Relaxed point defects in MgNaGeSe3 (P-31m)

Each is one defect in a periodic cell, named by the atoms that it adds and removes. Nearby atoms may have rearranged, and its site needn't be the most stable one. Unless it was free, the lattice is the bulk crystal's, which may come from another functional.

One Ge vacancy (Ge11Mg12Na12Se36), relaxed in r2SCAN+rVV10:
71
Lattice="-9.986 -5.7654 0 9.986 -5.7654 0 -19.9719 0 14.9055" pbc="T T T"
Mg 0.07 -7.818 0.184
Mg -6.806 -3.849 0.184
Se -0.996 -1.725 1.127
Ge -3.326 -5.762 1.207
Ge 3.404 -5.635 1.201
Se 5.736 -5.694 1.642
Se 2.188 -3.645 1.642
Se -4.486 -7.77 1.705
Se -1.027 -5.756 1.74
Se -4.471 -3.768 1.74
Se 2.29 -7.564 1.863
Se -0.41 -9.806 1.957
Se -8.287 -5.259 1.957
Na -3.157 -9.587 3.675
Na -6.724 -7.528 3.675
Na 0.026 -3.756 3.657
Na -3.265 -1.856 3.657
Na 0.076 -7.623 3.792
Na -6.639 -3.746 3.792
Se -5.488 -9.507 5.697
Se -8.829 -7.725 5.727
Se -2.157 -7.726 5.73
Se -12.261 -5.743 5.727
Se -5.612 -5.731 5.73
Se 1.052 -5.707 5.747
Se -2.159 -3.74 5.713
Se -5.468 -1.943 5.747
Se -8.807 -3.723 5.805
Ge -3.31 -5.734 6.245
Ge -16.618 -5.722 6.269
Ge -9.964 -5.727 6.263
Mg -6.636 -7.67 7.427
Mg -13.31 -3.817 7.427
Mg -9.973 -9.585 7.458
Mg -13.3 -7.664 7.458
Mg -6.644 -3.811 7.471
Mg -9.964 -1.895 7.471
Ge -9.986 -5.766 8.639
Ge -3.314 -5.741 8.627
Ge -16.626 -5.737 8.651
Se -14.476 -9.537 9.177
Se -11.134 -7.755 9.179
Se -17.774 -7.724 9.208
Se -20.993 -5.775 9.177
Se -14.325 -5.74 9.168
Se -7.684 -5.748 9.157
Se -11.122 -3.763 9.157
Se -17.78 -3.745 9.168
Se -14.45 -1.968 9.154
Na -13.254 -3.828 11.133
Na -16.66 -1.862 11.133
Na -13.386 -7.709 11.172
Na -19.955 -3.916 11.172
Na -16.755 -9.681 11.253
Na -19.978 -7.82 11.253
Se -15.553 -3.877 13.008
Se -12.325 -5.802 13.148
Se -22.218 -3.891 13.066
Se -18.833 -2.044 13.148
Se -15.604 -7.865 13.237
Se -18.981 -5.916 13.237
Se -22.149 -7.839 13.294
Se -25.672 -5.805 13.294
Se -18.997 -9.842 13.497
Ge -23.339 -5.832 13.74
Ge -16.684 -5.836 13.732
Ge -10.192 -6.123 14.139
Mg -13.477 -3.9 14.718
Mg -16.611 -2.091 14.718
Mg -13.341 -7.748 14.798
Mg -20.012 -3.897 14.798
